Relaxed crystal structures

In5As3S3 (Pmm2), relaxed in r2SCAN+rVV10:
{"group": "Pmm2", "cell": {"a": 4.167, "b": 12.451, "c": 5.933}, "sites": [["In", "1a", 0, 0, 0], ["In", "2g", 0, 0.3485, 0.0274], ["In", "2h", 0.5, 0.1768, 0.5052], ["As", "1c", 0.5, 0, 0.2634], ["As", "2g", 0, 0.1779, 0.7669], ["S", "1b", 0, 0.5, 0.7775], ["S", "2h", 0.5, 0.3461, 0.2776]]}

AgIn3As2Se2 (P-4m2), relaxed in r2SCAN+rVV10:
{"group": "P-4m2", "cell": {"a": 4.267, "c": 12.253}, "sites": [["Ag", "1a", 0, 0, 0], ["In", "1d", 0, 0, 0.5], ["In", "2f", 0.5, 0.5, 0.2507], ["As", "2g", 0, 0.5, 0.375], ["Se", "2g", 0, 0.5, 0.8741]]}

Rb2In2As2O (C2/m), relaxed in r2SCAN+rVV10:
{"group": "C2/m", "cell": {"a": 12.992, "b": 4.281, "c": 7.939, "beta": 121.1}, "sites": [["Rb", "4i", 0.4474, 0, 0.6915], ["In", "4i", 0.178, 0, 0.0694], ["As", "4i", 0.1924, 0, 0.7365], ["O", "2a", 0, 0, 0]]}
